Relaxed structures from a DFT study of an N vacancy near the interface of pseudomorphic Al0.25Ga0.75N on GaN(0001)

They can include metastable forms and reference structures, such as a clean host or a free molecule. Learned potentials proposed many of the starting structures, and made any amorphous part.

A periodic cell (Al40Ga280N319, charge +1), relaxed in HSE06:
639
Lattice="12.7344 11.0283 0 -12.7344 11.0283 0 0 0 25.7721" pbc="T T T"
N -0.001 1.841 0.716
N -4.778 4.594 0.713
N -1.591 4.594 0.716
N 1.589 4.594 0.717
N 4.776 4.594 0.716
N -6.368 7.352 0.668
N -3.185 7.354 0.714
N -0.001 7.352 0.671
N 3.182 7.354 0.716
N 6.366 7.352 0.67
N -11.142 10.108 0.714
N -7.962 10.108 0.713
N -4.775 10.108 0.713
N -1.595 10.108 0.713
N 1.593 10.108 0.714
N 4.772 10.108 0.713
N 7.96 10.108 0.713
N 11.139 10.108 0.713
N -9.552 12.867 0.671
N -6.369 12.869 0.714
N -3.185 12.866 0.668
N -0.001 12.868 0.712
N 3.182 12.866 0.668
N 6.366 12.868 0.713
N 9.55 12.866 0.669
N -4.779 15.622 0.713
N -1.591 15.622 0.712
N 1.589 15.622 0.712
N 4.776 15.622 0.712
N -3.185 18.383 0.713
N -0.001 18.381 0.668
N 3.182 18.383 0.712
Ga -3.186 3.671 1.335
Ga -0.002 3.676 1.349
Ga 3.183 3.67 1.336
Ga -4.782 6.436 1.334
Ga -1.589 6.436 1.335
Ga 1.586 6.437 1.336
Ga 4.78 6.436 1.335
Ga -9.552 9.19 1.347
Ga -6.368 9.185 1.334
Ga -3.185 9.191 1.348
Ga -0.001 9.186 1.335
Ga 3.183 9.191 1.348
Ga 6.366 9.185 1.335
Ga 9.55 9.19 1.347
Ga -11.139 11.949 1.335
Ga -7.964 11.949 1.335
Ga 11.136 11.949 1.335
Ga -4.771 11.95 1.335
Ga -1.598 11.951 1.335
Ga 1.595 11.951 1.335
Ga 4.769 11.951 1.335
Ga 7.962 11.95 1.335
Ga -6.367 14.704 1.348
Ga -3.184 14.699 1.335
Ga -0.001 14.705 1.347
Ga 3.182 14.699 1.334
Ga 6.365 14.704 1.347
Ga -4.781 17.464 1.335
Ga -1.588 17.464 1.334
Ga 1.586 17.464 1.334
Ga 4.779 17.464 1.334
Ga -0.001 20.212 1.334
N -3.185 3.674 3.295
N -0.001 3.676 3.307
N 3.182 3.674 3.299
N -4.779 6.434 3.294
N -1.591 6.435 3.297
N 1.589 6.434 3.299
N 4.776 6.434 3.297
N -9.552 9.19 3.302
N -6.369 9.188 3.294
N -3.185 9.191 3.302
N -0.001 9.188 3.296
N 3.182 9.19 3.304
N 6.366 9.188 3.294
N 9.55 9.19 3.302
N -11.142 11.948 3.297
N -7.962 11.948 3.296
N -4.775 11.949 3.294
N -1.595 11.948 3.294
N 1.592 11.948 3.294
N 4.772 11.948 3.294
N 7.959 11.949 3.294
N 11.139 11.948 3.295
N -6.368 14.705 3.304
N -3.185 14.702 3.294
N -0.001 14.704 3.301
N 3.182 14.702 3.293
N 6.366 14.704 3.302
N -4.778 17.462 3.294
N -1.591 17.462 3.293
N 1.589 17.462 3.293
N 4.776 17.462 3.293
N -0.001 20.216 3.294
Ga -0.002 1.835 3.927
Ga -4.778 4.596 3.928
Ga -1.596 4.596 3.927
Ga 1.591 4.596 3.925
Ga 4.775 4.596 3.927
Ga -6.37 7.352 3.931
Ga -3.187 7.352 3.928
Ga -0.003 7.354 3.93
Ga 3.184 7.353 3.927
Ga 6.368 7.353 3.931
Ga -11.145 10.107 3.927
Ga -7.959 10.108 3.928
Ga -4.778 10.11 3.928
Ga -1.593 10.111 3.928
Ga 1.59 10.111 3.928
Ga 4.776 10.111 3.928
Ga 7.957 10.11 3.928
Ga 11.142 10.108 3.928
Ga -9.551 12.864 3.93
Ga -6.368 12.865 3.928
Ga -3.185 12.867 3.932
Ga -0.001 12.866 3.928
Ga 3.182 12.867 3.932
Ga 6.365 12.866 3.928
Ga 9.548 12.866 3.931
Ga -4.774 15.624 3.928
Ga -1.593 15.624 3.928
Ga 1.591 15.624 3.928
Ga 4.773 15.624 3.928
Ga -3.184 18.379 3.928
Ga -0.001 18.379 3.931
Ga 3.182 18.378 3.928
N -0.001 1.837 5.891
N -4.777 4.596 5.887
N -1.594 4.596 5.891
N 1.591 4.595 5.896
N 4.774 4.595 5.892
N -6.369 7.352 5.888
N -3.186 7.352 5.887
N -0.001 7.352 5.893
N 3.182 7.352 5.892
N 6.367 7.353 5.889
N -11.144 10.109 5.887
N -7.961 10.11 5.887
N -4.778 10.11 5.887
N -1.593 10.109 5.888
N 1.59 10.109 5.888
N 4.775 10.109 5.888
N 7.958 10.11 5.887
N 11.142 10.11 5.887
N -9.552 12.867 5.893
N -6.369 12.866 5.888
N -3.185 12.866 5.889
N -0.002 12.866 5.887
N 3.182 12.866 5.889
N 6.366 12.866 5.887
N 9.55 12.867 5.89
N -4.777 15.624 5.888
N -1.594 15.623 5.887
N 1.591 15.623 5.886
N 4.774 15.623 5.887
N -3.184 18.38 5.887
N -0.001 18.38 5.888
N 3.182 18.38 5.886
Ga -3.189 3.676 6.52
Ga -0.007 3.673 6.505
Ga 3.187 3.674 6.507
Ga -4.779 6.433 6.52
Ga -1.598 6.435 6.518
Ga 1.591 6.438 6.507
Ga 4.778 6.435 6.518
Ga -9.552 9.188 6.52
Ga -6.369 9.19 6.521
Ga -3.186 9.192 6.52
Ga -0.002 9.195 6.52
Ga 3.183 9.194 6.52
Ga 6.367 9.192 6.52
Ga 9.55 9.19 6.52
Ga -11.144 11.942 6.518
Ga -7.957 11.944 6.52
Ga -4.776 11.947 6.521
Ga -1.593 11.948 6.521
Ga 1.59 11.949 6.521
Ga 4.774 11.948 6.521
Ga 7.956 11.947 6.521
Ga 11.139 11.944 6.519
Ga -6.365 14.703 6.52
Ga -3.184 14.705 6.521
Ga -0.001 14.705 6.521
Ga 3.182 14.705 6.521
Ga 6.364 14.704 6.521
Ga -4.774 17.462 6.52
Ga -1.593 17.46 6.521
Ga 1.591 17.46 6.521
Ga 4.773 17.46 6.521
Ga -0.002 20.216 6.52
N -3.182 3.677 8.479
N -0.001 3.677 8.494
N 3.179 3.678 8.493
N -4.777 6.433 8.478
N -1.594 6.434 8.478
N 1.59 6.43 8.493
N 4.774 6.434 8.478
N -9.552 9.19 8.48
N -6.369 9.192 8.479
N -3.186 9.191 8.48
N -0.001 9.188 8.48
N 3.181 9.187 8.482
N 6.366 9.191 8.478
N 9.55 9.191 8.481
N -11.144 11.946 8.478
N -7.962 11.95 8.48
N -4.778 11.948 8.479
N -1.593 11.946 8.479
N 1.59 11.946 8.479
N 4.774 11.946 8.479
N 7.959 11.948 8.478
N 11.143 11.95 8.479
N -6.372 14.705 8.482
N -3.186 14.704 8.479
N -0.002 14.704 8.48
N 3.183 14.704 8.478
N 6.367 14.704 8.481
N -4.776 17.462 8.478
N -1.593 17.461 8.478
N 1.591 17.461 8.478
N 4.774 17.461 8.478
N -0.001 20.219 8.478
Ga 1.589 4.595 9.031
Ga 0 1.826 9.109
Ga -4.778 4.597 9.113
Ga -1.604 4.603 9.109
Ga 4.781 4.602 9.11
Ga -6.371 7.353 9.111
Ga -3.191 7.354 9.112
Ga -0.012 7.357 9.107
Ga 3.192 7.355 9.11
Ga 6.372 7.355 9.11
Ga -11.145 10.104 9.112
Ga -7.96 10.108 9.113
Ga -4.779 10.111 9.114
Ga -1.594 10.111 9.113
Ga 1.589 10.112 9.113
Ga 4.777 10.111 9.113
Ga 7.958 10.111 9.114
Ga 11.143 10.108 9.113
Ga -9.554 12.856 9.107
Ga -6.367 12.864 9.113
Ga -3.185 12.866 9.112
Ga -0.001 12.866 9.114
Ga 3.182 12.867 9.112
Ga 6.365 12.865 9.114
Ga 9.548 12.866 9.11
Ga -4.773 15.625 9.113
Ga -1.594 15.624 9.114
Ga 1.592 15.623 9.114
Ga 4.773 15.624 9.114
Ga -3.183 18.379 9.114
Ga -0.001 18.378 9.111
Ga 3.182 18.377 9.114
N 0.013 1.853 11.068
N -4.766 4.597 11.071
N -1.573 4.601 11.068
N 4.749 4.6 11.069
N -3.182 7.348 11.07
N 0.007 7.331 11.064
N 3.174 7.328 11.069
N -6.369 7.354 11.066
N 6.363 7.351 11.065
N -11.146 10.115 11.07
N -7.963 10.118 11.071
N -4.78 10.111 11.071
N -1.588 10.103 11.071
N 1.588 10.105 11.071
N 4.774 10.103 11.071
N 7.956 10.111 11.071
N 11.149 10.119 11.071
N -9.566 12.884 11.064
N -6.373 12.866 11.071
N -3.186 12.865 11.066
N -0.002 12.861 11.072
N 3.183 12.864 11.066
N 6.367 12.862 11.072
N 9.554 12.869 11.065
N -4.782 15.626 11.071
N -1.598 15.624 11.072
N 1.593 15.624 11.072
N 4.774 15.624 11.072
N -3.185 18.38 11.071
N -0.001 18.382 11.066
N 3.182 18.379 11.071
Ga -3.185 3.671 11.712
Ga -0.007 3.673 11.704
Ga 3.192 3.668 11.72
Ga -4.781 6.436 11.711
Ga -1.598 6.438 11.715
Ga 1.588 6.446 11.72
Ga 4.783 6.438 11.716
Ga -9.553 9.188 11.7
Ga -6.37 9.19 11.71
Ga -3.187 9.191 11.699
Ga 0.001 9.191 11.713
Ga 3.18 9.193 11.701
Ga 6.368 9.189 11.711
Ga 9.551 9.192 11.699
Ga -11.142 11.941 11.715
Ga -7.959 11.95 11.713
Ga -4.774 11.948 11.71
Ga -1.594 11.947 11.71
Ga 1.593 11.949 11.71
Ga 4.772 11.947 11.71
Ga 7.96 11.948 11.711
Ga 11.136 11.95 11.712
Ga -6.367 14.701 11.701
Ga -3.186 14.701 11.71
Ga -0.002 14.704 11.698
Ga 3.183 14.702 11.71
Ga 6.367 14.703 11.698
Ga -4.776 17.464 11.711
Ga -1.591 17.462 11.71
Ga 1.589 17.461 11.71
Ga 4.776 17.462 11.71
Ga -0.001 20.215 11.711
N 0.01 3.683 13.633
N -9.552 9.191 13.646
N -3.185 9.19 13.645
N 3.181 9.185 13.644
N 9.551 9.192 13.645
N -6.373 14.706 13.644
N -0.002 14.703 13.646
N 6.368 14.704 13.645
N -3.179 3.643 13.668
N 3.172 3.648 13.659
N 1.561 6.439 13.659
N -4.806 6.451 13.669
N -1.563 6.451 13.668
N 4.805 6.451 13.669
N -6.37 9.157 13.669
N 0 9.151 13.668
N 6.367 9.155 13.67
N -11.114 11.965 13.668
N -7.994 11.969 13.668
N -4.749 11.966 13.669
N -1.623 11.963 13.669
N 1.621 11.962 13.669
N 4.745 11.963 13.669
N 7.991 11.966 13.669
N 11.116 11.969 13.668
N -3.187 14.669 13.669
N 3.183 14.668 13.669
N -4.807 17.479 13.669
N -1.563 17.479 13.67
N 1.561 17.479 13.67
N 4.805 17.479 13.67
N -0.001 20.185 13.67
Ga 0.001 1.835 14.29
Ga -4.779 4.595 14.289
Ga -1.595 4.6 14.29
Ga 1.589 4.595 14.305
Ga 4.782 4.6 14.292
Al -6.37 7.353 14.274
Ga -3.189 7.357 14.291
Al -0.008 7.354 14.276
Ga 3.19 7.357 14.292
Al 6.37 7.355 14.276
Ga -11.142 10.104 14.291
Ga -7.963 10.108 14.289
Ga -4.776 10.109 14.289
Ga -1.596 10.109 14.289
Ga 1.592 10.109 14.29
Ga 4.774 10.109 14.289
Ga 7.961 10.11 14.289
Ga 11.141 10.108 14.289
Al -9.554 12.861 14.276
Ga -6.368 12.868 14.29
Al -3.185 12.866 14.274
Ga -0.001 12.868 14.288
Al 3.183 12.866 14.274
Ga 6.366 12.868 14.288
Al 9.55 12.867 14.276
Ga -4.777 15.624 14.289
Ga -1.591 15.622 14.288
Ga 1.589 15.622 14.288
Ga 4.776 15.622 14.288
Ga -3.183 18.383 14.288
Al -0.001 18.379 14.274
Ga 3.182 18.381 14.288
N 0 1.877 16.239
N -4.805 4.578 16.242
N -1.559 4.577 16.239
N 1.561 4.578 16.246
N 4.802 4.577 16.241
N 0.002 7.35 16.165
N -6.368 7.353 16.168
N -3.183 7.386 16.243
N 3.18 7.385 16.241
N 6.365 7.352 16.168
N -11.113 10.094 16.244
N -7.991 10.094 16.242
N -4.746 10.092 16.243
N -1.622 10.09 16.242
N 1.621 10.09 16.242
N 4.743 10.09 16.242
N 7.988 10.092 16.243
N 11.112 10.094 16.242
N -9.553 12.871 16.165
N -6.369 12.902 16.242
N -3.185 12.866 16.168
N -0.001 12.901 16.243
N 3.183 12.865 16.168
N 6.367 12.901 16.242
N 9.551 12.867 16.167
N -4.809 15.606 16.242
N -1.563 15.606 16.243
N 1.56 15.606 16.243
N 4.805 15.606 16.242
N -3.185 18.416 16.243
N -0.001 18.381 16.168
N 3.183 18.416 16.243
Ga -3.185 3.668 16.85
Ga -4.785 6.437 16.85
Al -9.552 9.19 16.845
Ga -6.368 9.182 16.849
Al -3.185 9.191 16.845
Ga -0.001 9.182 16.85
Al 3.182 9.191 16.846
Ga 6.366 9.182 16.85
Al 9.55 9.191 16.845
Ga -7.967 11.952 16.85
Ga -4.769 11.951 16.849
Ga -1.6 11.952 16.849
Ga 1.598 11.952 16.849
Ga 4.767 11.952 16.849
Ga 7.965 11.952 16.849
Ga 11.134 11.952 16.85
Al -6.368 14.704 16.846
Ga -3.184 14.696 16.849
Al -0.001 14.704 16.844
Ga 3.183 14.696 16.848
Al 6.366 14.704 16.844
Ga -4.783 17.466 16.849
Ga -1.585 17.466 16.849
Ga 1.584 17.465 16.848
Ga 4.781 17.466 16.849
Ga -0.001 20.21 16.85
Al -0.002 3.676 16.851
Ga 3.184 3.667 16.856
Ga -1.586 6.438 16.851
Ga 1.583 6.439 16.856
Ga 4.783 6.438 16.852
Ga -11.136 11.952 16.851
N -0.001 3.677 18.738
N -9.552 9.191 18.736
N -3.184 9.19 18.736
N 3.182 9.189 18.736
N 9.55 9.191 18.736
N -6.37 14.705 18.736
N -0.001 14.704 18.735
N 6.367 14.704 18.735
N -3.183 3.639 18.804
N 3.182 3.639 18.807
N -4.808 6.452 18.805
N -1.559 6.452 18.804
N 1.558 6.452 18.807
N 4.806 6.452 18.805
N -6.369 9.153 18.804
N -0.001 9.151 18.804
N 6.366 9.153 18.805
N -11.111 11.968 18.804
N -7.994 11.967 18.804
N -4.745 11.966 18.804
N -1.626 11.965 18.804
N 1.623 11.965 18.804
N 4.742 11.965 18.804
N 7.991 11.967 18.804
N 11.11 11.967 18.804
N -3.185 14.667 18.804
N 3.183 14.667 18.804
N -4.809 17.48 18.805
N -1.561 17.48 18.804
N 1.558 17.48 18.804
N 4.807 17.48 18.804
N -0.001 20.182 18.805
Ga -0.001 1.846 19.413
Ga -4.783 4.591 19.411
Ga -1.587 4.592 19.413
Ga 1.584 4.591 19.415
Ga 4.782 4.592 19.414
Al -6.369 7.352 19.409
Ga -3.185 7.36 19.411
Al -0.002 7.353 19.412
Ga 3.183 7.361 19.414
Al 6.367 7.353 19.41
Ga -11.137 10.105 19.411
Ga -7.967 10.105 19.411
Ga -4.77 10.105 19.411
Ga -1.6 10.106 19.411
Ga 1.598 10.105 19.411
Ga 4.768 10.106 19.411
Ga 7.965 10.106 19.411
Ga 11.135 10.105 19.411
Al -9.552 12.866 19.412
Ga -6.368 12.874 19.411
Al -3.185 12.866 19.409
Ga -0.001 12.874 19.41
Al 3.183 12.866 19.409
Ga 6.366 12.874 19.41
Al 9.55 12.867 19.41
Ga -4.783 15.62 19.411
Ga -1.586 15.619 19.41
Ga 1.584 15.619 19.41
Ga 4.781 15.619 19.41
Ga -3.184 18.389 19.41
Al -0.001 18.38 19.409
Ga 3.182 18.388 19.41
N -6.368 7.353 21.298
N -0.001 7.352 21.3
N 6.365 7.352 21.299
N -9.552 12.867 21.3
N -3.185 12.866 21.298
N 3.183 12.866 21.298
N 9.55 12.867 21.298
N -0.001 18.381 21.298
N -0.001 1.876 21.369
N -4.808 4.577 21.368
N -1.56 4.577 21.369
N 1.558 4.577 21.37
N 4.806 4.577 21.37
N -3.184 7.389 21.368
N 3.182 7.389 21.37
N -11.111 10.092 21.368
N -7.992 10.091 21.368
N -4.744 10.091 21.368
N -1.625 10.09 21.368
N 1.623 10.09 21.368
N 4.742 10.09 21.368
N 7.99 10.091 21.368
N 11.109 10.091 21.368
N -6.369 12.904 21.368
N -0.001 12.903 21.367
N 6.366 12.904 21.367
N -4.809 15.605 21.368
N -1.561 15.605 21.367
N 1.558 15.605 21.367
N 4.807 15.605 21.367
N -3.185 18.418 21.368
N 3.183 18.418 21.367
Ga -3.185 3.667 21.973
Al -0.001 3.676 21.976
Ga 3.183 3.667 21.975
Ga -4.784 6.438 21.972
Ga -1.586 6.438 21.974
Ga 1.583 6.438 21.975
Ga 4.782 6.438 21.974
Al -9.552 9.19 21.973
Ga -6.368 9.182 21.972
Al -3.185 9.19 21.973
Ga -0.001 9.182 21.973
Al 3.182 9.191 21.974
Ga 6.366 9.182 21.972
Al 9.55 9.19 21.973
Ga -11.136 11.952 21.974
Ga -7.967 11.952 21.973
Ga -4.769 11.952 21.972
Ga -1.6 11.952 21.972
Ga 1.598 11.952 21.972
Ga 4.767 11.952 21.972
Ga 7.965 11.952 21.972
Ga 11.134 11.952 21.973
Al -6.368 14.704 21.974
Ga -3.185 14.696 21.972
Al -0.001 14.704 21.972
Ga 3.182 14.696 21.971
Al 6.366 14.704 21.973
Ga -4.784 17.466 21.972
Ga -1.585 17.466 21.971
Ga 1.583 17.466 21.971
Ga 4.782 17.466 21.971
Ga -0.001 20.21 21.972
N -3.184 3.637 23.93
N 3.182 3.637 23.932
N -0.001 3.676 23.869
N -4.811 6.453 23.929
N -1.559 6.453 23.931
N 1.556 6.453 23.932
N 4.808 6.453 23.931
N -9.552 9.191 23.867
N -6.368 9.151 23.929
N -3.185 9.19 23.867
N -0.001 9.15 23.93
N 3.182 9.19 23.868
N 6.366 9.151 23.93
N 9.55 9.191 23.867
N -11.11 11.968 23.931
N -7.995 11.968 23.93
N -4.743 11.967 23.929
N -1.627 11.967 23.929
N 1.625 11.967 23.929
N 4.74 11.967 23.929
N 7.992 11.967 23.929
N 11.107 11.968 23.93
N -6.369 14.705 23.868
N -3.185 14.665 23.929
N -0.001 14.704 23.866
N 3.182 14.665 23.928
N 6.366 14.704 23.866
N -4.811 17.481 23.929
N -1.559 17.481 23.928
N 1.556 17.481 23.928
N 4.809 17.481 23.928
N -0.001 20.179 23.929
Ga -0.001 1.843 24.532
Ga -4.781 4.593 24.531
Ga -1.589 4.593 24.532
Ga 1.586 4.593 24.533
Ga 4.779 4.593 24.532
Al -6.369 7.352 24.54
Ga -3.185 7.358 24.531
Al -0.001 7.353 24.542
Ga 3.183 7.358 24.532
Al 6.366 7.353 24.541
Ga -11.139 10.106 24.531
Ga -7.965 10.107 24.531
Ga -4.772 10.107 24.531
Ga -1.598 10.107 24.531
Ga 1.595 10.107 24.531
Ga 4.77 10.107 24.531
Ga 7.962 10.107 24.531
Ga 11.137 10.107 24.531
Al -9.552 12.866 24.542
Ga -6.368 12.871 24.531
Al -3.185 12.866 24.54
Ga -0.001 12.872 24.53
Al 3.182 12.866 24.54
Ga 6.366 12.872 24.53
Al 9.549 12.866 24.541
Ga -4.781 15.621 24.531
Ga -1.588 15.621 24.53
Ga 1.586 15.621 24.53
Ga 4.778 15.621 24.53
Ga -3.184 18.386 24.53
Al -0.001 18.38 24.539
Ga 3.182 18.385 24.53
